Relaxed surfaces of Bi2NiO6 (P42/mnm)

Miller indices refer to the conventional cell with roughly a = 4.8 Å, c = 9.8 Å. A slab's termination, or an adsorbate's site, needn't be the most stable one. Unless it was free, the lattice is the bulk crystal's, which may come from another functional.

A (110) slab (24 Bi, 12 Ni and 72 O atoms), relaxed in r2SCAN:
108
Lattice="9.7255 0 0 0 13.6283 0 0 0 24.0331" pbc="T T F"
O 0 -0.001 7.177
O 0 6.813 7.177
O 3.453 -0.001 7.422
O 6.273 -0.001 7.422
O 3.453 6.813 7.422
O 6.273 6.813 7.422
O 4.863 1.922 8.539
O 1.49 2.125 8.526
O 8.235 2.125 8.526
O 1.49 4.685 8.522
O 8.235 4.685 8.522
O 4.863 4.888 8.538
Bi 1.629 6.812 8.495
Bi 8.096 6.812 8.495
O 4.863 8.736 8.539
O 1.49 8.939 8.526
O 8.235 8.939 8.526
O 1.49 11.499 8.522
O 8.235 11.499 8.522
O 4.863 11.703 8.538
Bi 1.629 13.626 8.495
Bi 8.096 13.626 8.495
Bi 3.201 3.405 8.627
Bi 6.524 3.405 8.627
Ni 4.863 6.812 8.639
Bi 3.201 10.219 8.627
Bi 6.524 10.219 8.627
Ni 4.863 13.627 8.639
Ni 0 3.405 8.736
Ni 0 10.219 8.736
O 0 6.812 9.943
O 3.341 6.811 9.89
O 6.384 6.811 9.89
O 0 13.626 9.943
O 3.341 13.626 9.89
O 6.384 13.626 9.89
O 0 3.404 10.669
O 3.289 3.406 10.71
O 6.437 3.406 10.71
O 0 10.218 10.669
O 3.289 10.22 10.71
O 6.437 10.22 10.71
O 1.582 1.286 12.016
O 8.143 1.286 12.016
O 4.863 1.387 12.016
Bi 1.643 3.405 12.017
Ni 4.863 3.405 12.019
Bi 8.083 3.405 12.017
O 4.863 5.421 12.018
O 1.581 5.523 12.017
O 8.144 5.523 12.017
Ni 0 6.811 12.017
Bi 3.257 6.812 12.017
Bi 6.468 6.812 12.017
O 1.582 8.101 12.016
O 8.143 8.101 12.016
O 4.863 8.201 12.016
Bi 1.643 10.219 12.017
Ni 4.863 10.219 12.019
Bi 8.083 10.219 12.017
O 4.863 12.235 12.018
O 1.581 12.337 12.017
O 8.144 12.337 12.017
Ni 0 13.626 12.017
Bi 3.257 13.626 12.017
Bi 6.468 13.626 12.017
O 3.288 3.404 13.325
O 6.438 3.404 13.325
O 3.288 10.218 13.325
O 6.438 10.218 13.325
O 0 3.404 13.364
O 0 10.219 13.364
O 0 -0.001 14.091
O 3.341 -0.001 14.143
O 6.384 -0.001 14.143
O 0 6.813 14.091
O 3.341 6.813 14.143
O 6.384 6.813 14.143
Ni 0 3.405 15.297
Ni 0 10.219 15.297
Bi 3.201 3.405 15.408
Bi 6.525 3.405 15.408
Ni 4.863 6.812 15.394
Bi 3.201 10.219 15.408
Bi 6.525 10.219 15.408
Ni 4.863 13.626 15.394
O 4.863 1.921 15.495
O 1.49 2.125 15.513
O 8.235 2.125 15.513
O 1.491 4.685 15.506
O 8.235 4.685 15.506
O 4.863 4.889 15.493
Bi 1.629 6.812 15.538
Bi 8.096 6.812 15.538
O 4.863 8.736 15.495
O 1.49 8.939 15.513
O 8.235 8.939 15.513
O 1.491 11.5 15.506
O 8.235 11.5 15.506
O 4.863 11.703 15.493
Bi 1.629 13.627 15.538
Bi 8.096 13.627 15.538
O 3.453 6.811 16.611
O 6.273 6.811 16.611
O 3.453 13.625 16.611
O 6.273 13.625 16.611
O 0 6.81 16.857
O 0 13.625 16.857

A (103) slab (32 Bi, 16 Ni and 96 O atoms, net moment 0.2 μB), relaxed in r2SCAN with the first 60 atoms held:
144
Lattice="9.6382 0 0 0 17.4203 0 0 0 25.2183" pbc="T T F"
Ni 0 1.433 10.798
Ni 4.82 1.433 10.798
Bi 2.409 4.337 10.8
Bi 7.229 4.337 10.8
Bi 0 7.238 10.796
Bi 4.819 7.238 10.796
Ni 2.409 10.143 10.798
Ni 7.228 10.143 10.798
Bi 0 13.047 10.8
Bi 4.819 13.047 10.8
Bi 2.409 15.948 10.796
Bi 7.229 15.948 10.796
O 1.435 0.245 11.597
O 6.254 0.245 11.597
O 0.911 3.065 11.589
O 5.73 3.065 11.589
O 0.974 8.955 11.597
O 5.793 8.955 11.597
O 1.498 11.775 11.589
O 6.317 11.775 11.589
O 1.498 6.028 11.678
O 6.317 6.028 11.678
O 0.911 14.738 11.678
O 5.73 14.738 11.678
O 3.908 1.55 12.609
O 8.727 1.55 12.609
O 3.321 10.261 12.609
O 8.14 10.261 12.609
O 3.321 4.513 12.696
O 8.14 4.513 12.696
O 3.845 7.334 12.688
O 8.664 7.334 12.688
O 3.908 13.223 12.696
O 8.727 13.223 12.696
O 3.384 16.045 12.688
O 8.203 16.045 12.688
Bi 2.409 0.34 13.489
Bi 7.229 0.34 13.489
Bi 0 3.241 13.486
Bi 4.819 3.241 13.486
Ni 2.409 6.146 13.487
Ni 7.228 6.146 13.487
Bi 0 9.05 13.489
Bi 4.819 9.05 13.489
Bi 2.409 11.951 13.486
Bi 7.229 11.951 13.486
Ni 0 14.856 13.487
Ni 4.82 14.856 13.487
O 0.974 4.958 14.287
O 5.793 4.958 14.287
O 1.498 7.778 14.278
O 6.317 7.778 14.278
O 1.435 13.668 14.287
O 6.254 13.668 14.287
O 0.911 16.488 14.278
O 5.73 16.488 14.278
O 1.498 2.031 14.367
O 6.317 2.031 14.367
O 0.911 10.741 14.367
O 5.73 10.741 14.367
O 3.745 5.778 6.944
O 3.485 14.494 6.944
O 8.321 0.766 7.07
O 4.018 4.439 7.063
O 8.549 9.476 7.069
O 3.208 13.156 7.058
O 8.226 6.311 7.339
O 8.642 15.024 7.337
O 9.34 3.81 7.431
O 7.529 12.526 7.429
Bi 7.446 2.62 7.901
Bi 1.77 2.767 7.902
Bi 9.424 11.33 7.9
Bi 5.459 11.478 7.901
Bi 2.343 8.38 8.133
Bi 4.884 17.088 8.134
Ni 5.003 5.446 8.241
Ni 9.597 5.451 8.225
Bi 7.509 8.115 8.151
Ni 2.226 14.158 8.24
Ni 7.271 14.162 8.226
Bi 9.357 16.824 8.153
O 5.646 7.152 8.748
O 0.703 7.18 8.772
O 1.582 15.865 8.75
O 6.527 15.893 8.773
O 0.808 1.206 8.938
O 5.716 1.361 8.91
O 6.323 4.371 8.923
O 1.467 4.624 8.897
O 6.422 9.917 8.935
O 1.511 10.072 8.91
O 0.906 13.085 8.922
O 5.764 13.337 8.896
O 3.147 2.728 9.746
O 4.082 11.444 9.737
O 8.2 2.663 9.909
O 3.929 5.579 9.889
O 8.664 11.379 9.905
O 3.302 14.293 9.888
O 8.743 5.558 9.964
O 3.272 8.476 9.994
O 8.128 14.274 9.964
O 3.956 17.186 9.998
O 8.12 8.46 10.087
O 8.748 17.17 10.09
O 8.084 6.29 15.298
O 3.725 9.309 15.303
O 3.361 11.989 15.35
O 8.705 15.177 15.261
O 3.291 0.521 15.422
O 3.845 3.219 15.369
O 8.631 3.179 15.373
O 3.332 6.276 15.361
O 8.776 9.28 15.392
O 8.182 11.91 15.383
O 3.881 15.138 15.358
O 8.001 0.551 15.54
Ni 0.005 10.797 16.042
Ni 4.608 10.809 16.048
Ni 2.505 2.095 16.064
Ni 7.105 2.194 16.076
Bi 4.897 4.988 16.219
Bi 9.514 5.104 16.21
Bi 2.186 8.03 16.205
Bi 7.331 13.925 16.204
Bi 5.028 16.824 16.187
Bi 0.172 16.917 16.174
Bi 7.06 7.969 16.305
Bi 2.33 13.887 16.255
O 6.475 3.715 16.852
O 0.533 12.208 16.878
O 1.222 1.162 16.955
O 5.815 1.194 16.958
O 1.218 9.744 16.974
O 5.524 9.701 16.98
O 5.304 12.248 17.006
O 5.617 6.597 17.2
O 0.993 6.689 17.156
O 1.183 15.475 17.187
O 6.162 15.471 17.177
O 2.064 3.524 17.289
O 2.996 4.289 17.73
O 4.461 12.583 17.896

A (100) slab (16 Bi, 8 Ni and 48 O atoms, net moment 0.6 μB), relaxed in r2SCAN:
72
Lattice="4.8176 0 0 0 9.7255 0 0 0 33.2755" pbc="T T F"
O 1.604 0 7.059
O 1.664 3.55 7.31
O 1.664 6.176 7.31
Bi 2.311 1.691 8.144
Bi 2.311 8.035 8.144
Ni 2.416 4.863 8.323
O 3.441 0 9.026
O 3.401 3.395 9.067
O 3.401 6.33 9.067
O 0.877 1.592 9.648
O 0.877 8.134 9.648
O 1.042 4.863 9.739
Ni 4.758 0 10.529
Bi 4.797 3.244 10.642
Bi 4.797 6.481 10.642
O 3.833 1.558 11.45
O 3.833 8.167 11.45
O 3.821 4.863 11.61
O 1.395 0 12.026
O 1.472 3.284 12.122
O 1.472 6.442 12.122
Bi 2.387 1.611 13.018
Ni 2.393 4.863 13.033
Bi 2.387 8.114 13.018
O 3.327 3.28 13.907
O 3.327 6.445 13.907
O 3.388 0 13.969
O 0.909 1.564 14.526
O 0.969 4.863 14.464
O 0.909 8.161 14.526
Ni 4.804 0 15.438
Bi 4.803 3.238 15.431
Bi 4.803 6.488 15.431
O 3.88 1.567 16.336
O 3.88 8.158 16.336
O 3.815 4.863 16.388
O 1.406 0 16.888
O 1.471 3.295 16.94
O 1.471 6.43 16.94
Bi 2.394 1.625 17.845
Ni 2.395 4.863 17.837
Bi 2.394 8.101 17.845
O 3.317 3.299 18.749
O 3.317 6.427 18.749
O 3.377 0 18.811
O 0.979 4.863 19.307
O 0.918 1.583 19.368
O 0.918 8.143 19.368
Ni 4.801 0 20.242
Bi 4.796 3.252 20.258
Bi 4.796 6.474 20.258
O 3.881 1.579 21.154
O 3.803 4.863 21.249
O 3.881 8.147 21.154
O 1.412 0 21.666
O 1.425 3.304 21.826
O 1.425 6.421 21.826
Bi 2.388 1.619 22.634
Bi 2.388 8.107 22.634
Ni 2.349 4.863 22.747
O 3.45 0 23.536
O 3.285 3.271 23.627
O 3.285 6.454 23.627
O 0.992 1.468 24.208
O 1.033 4.863 24.249
O 0.992 8.258 24.208
Ni 0.007 0 24.953
Bi 4.72 3.172 25.131
Bi 4.72 6.553 25.131
O 4.072 1.313 25.966
O 4.072 8.412 25.966
O 4.012 4.863 26.216

A (111) slab (32 Bi, 16 Ni and 96 O atoms), relaxed in r2SCAN with the first 54 atoms held:
144
Lattice="10.8533 0 0 -4.2769 12.9399 0 0 0 27.7147" pbc="T T F"
O 5.941 1.958 11.45
O 3.802 8.428 11.45
Bi 1.535 4.092 11.681
Bi -0.604 10.562 11.681
O 8.054 6.249 11.844
O 5.915 12.719 11.844
Bi 4.053 1.336 12.216
O 3.439 3.363 12.233
O 2.627 5.812 12.235
Bi 1.914 7.806 12.216
O 1.3 9.833 12.233
O 0.489 12.282 12.235
O 8.865 2.926 12.625
O 6.727 9.396 12.625
Ni 4.438 5.051 12.752
Ni 2.3 11.521 12.752
O 2.15 0.708 12.881
O 0.011 7.178 12.881
O 7.576 0.271 13.272
Bi 6.962 2.298 13.289
O 6.248 4.292 13.269
O 5.438 6.741 13.272
Bi 4.823 8.768 13.289
O 4.109 10.761 13.269
O 0.821 3.854 13.661
O -1.317 10.324 13.661
Bi 7.341 6.011 13.823
Bi 5.203 12.481 13.823
O 5.074 1.675 14.054
O 2.935 8.145 14.054
O -0.353 1.331 14.362
Ni -0.988 3.257 14.359
O -1.624 5.182 14.358
O -2.491 7.801 14.362
Ni -3.127 9.727 14.359
O -3.763 11.652 14.358
O 3.802 4.839 14.666
O 1.664 11.309 14.666
Bi 1.535 0.503 14.897
Bi -0.604 6.973 14.897
O 8.054 2.66 15.059
O 5.915 9.13 15.059
Bi 1.914 4.217 15.431
O 1.3 6.244 15.448
Bi -0.224 10.687 15.431
O -0.838 12.713 15.448
O 2.627 2.223 15.451
O 0.489 8.693 15.451
O 6.727 5.806 15.84
O 4.588 12.276 15.84
Ni 4.438 1.462 15.968
Ni 2.3 7.932 15.968
O 0.011 3.589 16.096
O -2.127 10.059 16.096
O 2.828 4.492 7.326
O 0.689 10.962 7.326
O 1.904 2.538 7.656
O -0.235 9.008 7.656
O 0.529 5.687 7.869
O -1.61 12.157 7.869
Ni 1.187 4.121 8.162
O 6.018 5.56 8.193
Ni -0.951 10.591 8.162
O 3.879 12.03 8.193
Bi 3.567 1.184 8.46
Bi 1.429 7.654 8.46
O -0.361 3.327 8.614
O -2.499 9.797 8.614
O 5.626 0.515 8.933
Bi 4.166 4.956 8.95
O 3.488 6.985 8.933
Bi 2.028 11.426 8.949
O 4.817 2.926 8.977
O 2.678 9.396 8.977
O 0.314 0.1 9.599
Ni 6.539 2.138 9.624
O -1.824 6.57 9.598
Ni 4.401 8.608 9.625
O 2.223 4.395 9.76
O 0.085 10.865 9.76
O 7.608 3.837 9.937
O 5.47 10.307 9.937
O 8.4 1.428 9.952
Bi 7.051 5.905 9.968
O 6.261 7.898 9.952
Bi 4.912 12.375 9.968
O 2.891 0.974 10.452
Bi 9.523 3.133 10.495
O 0.752 7.444 10.452
Bi 7.384 9.603 10.495
O 5.154 5.286 10.817
O 3.015 11.756 10.817
Ni 1.105 0.362 11.201
O 0.519 2.285 11.212
O -0.36 4.929 11.192
Ni -1.033 6.831 11.201
O -1.62 8.755 11.212
O -2.499 11.399 11.192
Bi 4.84 5.185 16.464
Bi 2.701 11.655 16.464
O 6.216 0.69 16.577
O 5.404 3.144 16.577
O 4.078 7.16 16.577
O 3.265 9.614 16.577
O 0.836 0.272 16.889
O -1.303 6.742 16.889
Bi 7.341 2.425 17.065
Bi 5.202 8.895 17.065
O 2.958 4.563 17.266
O 0.82 11.033 17.266
Ni 7.755 6.146 17.617
Ni 5.617 12.616 17.617
O 9.19 1.549 17.669
O 8.312 4.232 17.675
O 7.052 8.019 17.669
O 6.173 10.701 17.676
O 3.681 1.21 17.796
O 1.543 7.68 17.796
Bi -0.546 3.399 18.094
Bi -2.684 9.869 18.094
O 5.891 5.529 18.287
O 3.753 11.999 18.287
Bi 1.789 0.584 18.785
O 1.36 2.682 18.837
O 0.553 5.116 18.838
Bi -0.35 7.053 18.785
O -0.779 9.152 18.837
O -1.585 11.586 18.838
Ni 2.35 4.357 19.095
Ni 0.212 10.827 19.095
O 6.653 2.199 19.17
O 4.514 8.668 19.17
O 8.64 6.445 19.336
O 6.502 12.915 19.336
Bi 4.745 1.563 19.48
Bi 2.606 8.033 19.48
O 4.106 3.592 19.857
O 3.306 6.025 19.856
O 1.967 10.062 19.857
O 1.167 12.495 19.856
Bi 5.243 5.315 20.209
Bi 3.105 11.785 20.21
O 3.042 0.999 20.479
O 0.903 7.469 20.479
